Relaxed structures: Pnnm CrB4(101) on Fm-3m CaS(100)

1 cell of CrB4(101) on 2 of CaS(100), with [10-1] along [001]; the film is strained by +4.3% and +3.4% in the plane and −1.0% along its normal. The learned potential PET-MAD placed the film on the substrate, for up to three pairs of terminations. DFT then relaxed up to 6 Å on each side of the interface, with the rest of the substrate held and the rest of the film rigid, and the same atoms of each slab alone.

The interface (40 B, 14 Ca, 10 Cr and 14 S atoms), relaxed in r2SCAN+rVV10:
78
Lattice="4.0193 4.0193 0 -4.0193 4.0193 0 0 0 43.2" pbc="T T F"
S -2.006 2.008 6.754
Ca -4.016 4.017 6.835
Ca 0.003 4.017 6.835
S -2.006 6.027 6.754
Ca -2.007 2.009 9.594
S -4.019 4.019 9.629
S 0 4.019 9.629
Ca -2.007 6.028 9.594
Ca 0 0 12.451
S -2.01 2.01 12.451
S 2.01 2.01 12.451
Ca 0 4.019 12.451
S 0 0 15.293
Ca -2.01 2.01 15.293
Ca 2.01 2.01 15.293
S 0 4.019 15.293
Ca 0 0 18.136
S -2.01 2.01 18.136
S 2.01 2.01 18.136
Ca 0 4.019 18.136
S 0.023 0.023 20.951
Ca -1.988 2.031 20.97
S 0.024 4.041 20.951
Ca -1.988 6.05 20.97
S -1.958 2.071 23.818
Ca -3.976 4.058 23.752
Ca 0.039 4.061 23.752
S -1.947 6.08 23.817
B -0.128 1.232 26.321
B 1.228 3.896 26.324
B -3.179 3.92 26.437
B -0.104 4.865 26.439
Cr 1.865 1.874 26.667
Cr 1.867 5.888 26.663
B -0.099 2.868 26.981
B 2.864 3.925 26.979
B -1.511 3.938 27.09
B -0.086 6.532 27.089
B 0.877 2.292 28.536
B 2.287 4.902 28.535
B -2.029 4.915 28.651
B 0.892 6.014 28.65
Cr -1.089 2.936 29.057
Cr 2.931 2.936 29.056
B -0.135 0.975 29.464
B 0.968 3.889 29.465
B -3.033 3.608 29.565
B -0.416 5.01 29.565
B -0.683 1.925 30.945
B 1.925 3.345 30.948
B -2.075 3.046 31.05
B -0.976 5.969 31.05
Cr -0.019 4.005 31.462
Cr 3.999 4.005 31.462
B 0.936 2.046 31.871
B 2.031 4.967 31.871
B -1.968 4.67 31.973
B 0.641 6.09 31.977
B 0.384 2.995 33.33
B 2.984 4.414 33.333
B -1.025 4.077 33.443
B 0.05 7.026 33.441
Cr 1.041 1.047 33.832
Cr 1.036 5.069 33.833
B -0.936 2.037 34.257
B 2.029 3.095 34.257
B -2.37 3.093 34.394
B -0.937 5.678 34.395
B -0.005 1.429 35.846
B 1.421 4.024 35.841
B -2.946 4.019 35.952
B -0.01 5.104 35.955
Cr -1.955 2.077 36.18
Cr 2.071 2.072 36.181
B 0.017 3.062 36.433
B 3.055 4.046 36.431
B -1.33 4.066 36.581
B 0.039 6.719 36.579

The strained slab of Pnnm CrB4(101) alone (40 B and 10 Cr atoms), relaxed in r2SCAN+rVV10:
50
Lattice="4.0193 4.0193 0 -4.0193 4.0193 0 0 0 24" pbc="T T F"
B -0.094 1.261 6.794
B 1.257 3.929 6.794
B -3.1 3.964 6.926
B -0.059 4.942 6.926
Cr 1.871 1.889 7.269
Cr 1.885 5.894 7.269
B -0.075 2.867 7.466
B 2.864 3.948 7.465
B -1.464 3.965 7.585
B -0.058 6.578 7.585
B 0.9 2.307 9.075
B 2.302 4.924 9.074
B -1.983 4.935 9.184
B 0.911 6.06 9.183
Cr -1.055 2.966 9.612
Cr 2.963 2.968 9.612
B -0.124 0.999 9.999
B 0.995 3.899 10.001
B -3.004 3.644 10.088
B -0.379 5.039 10.088
B -0.662 1.943 11.483
B 1.945 3.363 11.486
B -2.055 3.065 11.588
B -0.956 5.988 11.588
Cr 0 0.004 12
Cr 0.001 4.023 12
B 0.956 2.065 12.409
B 2.051 4.985 12.409
B -1.948 4.688 12.511
B 0.661 6.108 12.515
B 0.404 3.014 13.868
B 3.004 4.433 13.87
B -1.005 4.096 13.981
B 0.07 7.044 13.979
Cr 1.061 1.065 14.369
Cr 1.056 5.088 14.37
B -0.916 2.056 14.795
B 2.049 3.114 14.794
B -2.35 3.111 14.932
B -0.917 5.696 14.932
B 0.016 1.448 16.384
B 1.441 4.042 16.378
B -2.925 4.037 16.49
B 0.01 5.122 16.493
Cr -1.935 2.096 16.718
Cr 2.091 2.09 16.719
B 0.037 3.081 16.971
B 3.075 4.064 16.969
B -1.31 4.084 17.119
B 0.059 6.738 17.117
